Crystal record: Ni2GeSb (P-6m2)

This crystal was built from Ni2SnSb (P-6m2; itself a constructed crystal) by replacing Sn by Ge.

Method
r2SCAN: meta-GGA DFT (our DFT code), gave the structure
HSE06: hybrid DFT (our DFT code), relaxed for itself

Computing times, on virtual CPUs of a shared AMD EPYC server
Method | k-points | One run
r2SCAN (our DFT code) | 10×10×7 | 33 s on 1 CPU
TM (VASP) | 10×10×7 | not given
r2SCAN+rVV10 (our DFT code) | 10×10×7 | 22 s on 1 CPU
HSE06 (our DFT code) | 8×8×6 | 62 s on 2 CPUs
PBEsol+DMFT (w2dynamics) | 20×20×12 | not given
One run is the wall time to compute the 4-atom cell from scratch, at fixed geometry with those k-points, plus any analysis of its bands, orbitals and charges, which differs between methods. DMFT's k-points and times are for primitive cells, which can have fewer atoms, and one run covers its bands and all the iterations of its loop.

The properties listed below are for a state with no moment on Ni. The plasma energy is the unscreened one, from the bands' slopes on the Fermi surface, which was sampled on a fine grid of its own, and not on the k-mesh. It is not the plasmon's energy, which is shifted by transitions between bands. Among metals that have been measured, Drude fits to optical data mostly come within 10% of such values for simple and noble metals. They are up to about 40% lower for transition metals and their compounds, and lower still for strongly correlated ones. The mean over directions is a root mean square. The product ρλ of resistivity and mean free path follows from the Fermi surface alone, which was sampled on a fine grid of its own, and not on the k-mesh. It assumes one mean free path λ for all electrons, and gives neither ρ nor λ by itself. The smaller it is, the less resistivity a thin film's or wire's surfaces add. As a guide to real films it is rough: among metals that have been measured, fits to resistivity against thickness match it for some, and are larger for most, at times tenfold. The mean over directions is a harmonic one. HSE06 tends to make a metal's bands too wide and its moments too large, so a GGA is often nearer to measurement.

Structure
The crystal is hexagonal, P-6m2 (No. 187), with a = 3.776 Å, c = 5.004 Å. Its sites are Ni 2g (0, 0, 0.241); Ge 1c (1/3, 2/3, 0); Sb 1f (2/3, 1/3, 1/2).

Stability
At 0 K, PBEsol in the program VASP finds no imaginary vibration at the zone centre.

Properties
Property | r2SCAN | HSE06
Formation energy (eV/atom) | −0.221 | −0.297
Volume per atom (Å³) | 15.45 | 15.34
Drude plasma energy (mean over directions), in eV | 6.49 | n/a
Resistivity times mean free path, ρλ (mean over directions), in 10⁻¹⁶ Ω m² | 8.78 | n/a

It has no band gap in r2SCAN. It has none in HSE06 either. BLYP in the program VASP disagrees on the volume per atom, giving 17.07 Å³. Dynamical mean-field theory (PBEsol+DMFT in w2dynamics; U = 8.5 eV and J = 0.93 eV on Ni d; a static U of 2 eV on Sb p) describes the paramagnet at 600 K. Such results depend on U and J, and some true Mott insulators stay metals. The paramagnet is a Fermi liquid. It has a mass enhancement of 1.2 and no large unscreened d moment.